Relaxed crystal structures

MgNi3S4 (R-3m), relaxed in r2SCAN:
{"group": "R-3m", "cell": {"a": 3.521, "c": 33.474}, "sites": [["Mg", "3a", 0, 0, 0], ["Ni", "3b", 0, 0, 0.5], ["Ni", "6c", 0, 0, 0.4197], ["S", "6c", 0, 0, 0.2866], ["S", "6c", 0, 0, 0.127]]}

Co3Ni4H3 (R-3m), relaxed in r2SCAN:
{"group": "R-3m", "cell": {"a": 2.523, "c": 43.898}, "sites": [["Co", "3a", 0, 0, 0], ["Co", "6c", 0, 0, 0.1418], ["Ni", "6c", 0, 0, 0.2825], ["Ni", "6c", 0, 0, 0.4301], ["H", "6c", 0, 0, 0.3599], ["H", "3b", 0, 0, 0.5]]}

LiCoNi4Ga2 (R-3m), relaxed in PBEsol:
{"group": "R-3m", "cell": {"a": 3.972, "c": 19.455}, "sites": [["Co", "3a", 0, 0, 0], ["Li", "3b", 0, 0, 0.5], ["Ni", "6c", 0, 0, 0.1244], ["Ni", "6c", 0, 0, 0.3742], ["Ga", "6c", 0, 0, 0.2498]]}

Co6Ni6H5 (P-3m1), relaxed in r2SCAN:
{"group": "P-3m1", "cell": {"a": 2.524, "c": 24.916}, "sites": [["Co", "2d", "1/3", "2/3", 0.6993], ["Co", "2d", "1/3", "2/3", 0.3785], ["Co", "2d", "1/3", "2/3", 0.5389], ["Ni", "2d", "1/3", "2/3", 0.956], ["Ni", "2c", 0, 0, 0.1326], ["Ni", "2d", "1/3", "2/3", 0.2208], ["H", "1a", 0, 0, 0], ["H", "2d", "1/3", "2/3", 0.0876], ["H", "2d", "1/3", "2/3", 0.8269]]}

LiCo3Ni4H2 (P-3m1), relaxed in r2SCAN:
{"group": "P-3m1", "cell": {"a": 2.502, "c": 16.527}, "sites": [["Li", "1a", 0, 0, 0], ["Co", "2d", "1/3", "2/3", 0.257], ["Co", "1b", 0, 0, 0.5], ["Ni", "2d", "1/3", "2/3", 0.8667], ["Ni", "2d", "1/3", "2/3", 0.622], ["H", "2d", "1/3", "2/3", 0.0804]]}

Co3Ni6Pd2H5 (P-3m1), relaxed in r2SCAN:
{"group": "P-3m1", "cell": {"a": 2.607, "c": 23.206}, "sites": [["Co", "2d", "1/3", "2/3", 0.6876], ["Co", "1b", 0, 0, 0.5], ["Ni", "2d", "1/3", "2/3", 0.9542], ["Ni", "2c", 0, 0, 0.1378], ["Ni", "2d", "1/3", "2/3", 0.2296], ["Pd", "2d", "1/3", "2/3", 0.4058], ["H", "1a", 0, 0, 0], ["H", "2d", "1/3", "2/3", 0.0913], ["H", "2d", "1/3", "2/3", 0.8199]]}

Co2Ni6Cu2H5 (P-3m1), relaxed in r2SCAN:
{"group": "P-3m1", "cell": {"a": 2.541, "c": 21.117}, "sites": [["Co", "2d", "1/3", "2/3", 0.6477], ["Ni", "2d", "1/3", "2/3", 0.9484], ["Ni", "2c", 0, 0, 0.1551], ["Ni", "2d", "1/3", "2/3", 0.2583], ["Cu", "2d", "1/3", "2/3", 0.4508], ["H", "1a", 0, 0, 0], ["H", "2d", "1/3", "2/3", 0.1026], ["H", "2d", "1/3", "2/3", 0.7965]]}

Co2Ni6Cu2H5 (P-3m1), relaxed in PBEsol:
{"group": "P-3m1", "cell": {"a": 2.532, "c": 20.922}, "sites": [["Co", "2d", "1/3", "2/3", 0.6472], ["Ni", "2d", "1/3", "2/3", 0.948], ["Ni", "2c", 0, 0, 0.156], ["Ni", "2d", "1/3", "2/3", 0.2597], ["Cu", "2d", "1/3", "2/3", 0.4506], ["H", "1a", 0, 0, 0], ["H", "2d", "1/3", "2/3", 0.104], ["H", "2d", "1/3", "2/3", 0.7931]]}

Co2Ni6Cu2H5 (Cmmm), relaxed in r2SCAN:
{"group": "Cmmm", "cell": {"a": 3.538, "b": 39.321, "c": 3.536}, "sites": [["Co", "4i", 0, 0.3606, 0], ["Co", "4j", 0, 0.1391, 0.5], ["Ni", "2a", 0, 0, 0], ["Ni", "2c", 0.5, 0, 0.5], ["Ni", "4j", 0, 0.0452, 0.5], ["Ni", "4i", 0, 0.0923, 0], ["Ni", "4j", 0, 0.4077, 0.5], ["Ni", "4i", 0, 0.1818, 0], ["Ni", "4j", 0, 0.3182, 0.5], ["Cu", "4i", 0, 0.2729, 0], ["Cu", "4j", 0, 0.2271, 0.5], ["H", "2b", 0.5, 0, 0], ["H", "2d", 0, 0, 0.5], ["H", "4i", 0, 0.0452, 0], ["H", "4j", 0, 0.4548, 0.5], ["H", "4i", 0, 0.4084, 0], ["H", "4j", 0, 0.0883, 0.5]]}

Co2Ni6Cu2H5 (R-3m), relaxed in r2SCAN:
{"group": "R-3m", "cell": {"a": 2.542, "c": 63.319}, "sites": [["Co", "6c", 0, 0, 0.4508], ["Ni", "6c", 0, 0, 0.3505], ["Ni", "6c", 0, 0, 0.0517], ["Ni", "6c", 0, 0, 0.2472], ["Cu", "6c", 0, 0, 0.1503], ["H", "3a", 0, 0, 0], ["H", "6c", 0, 0, 0.2993], ["H", "6c", 0, 0, 0.4012]]}
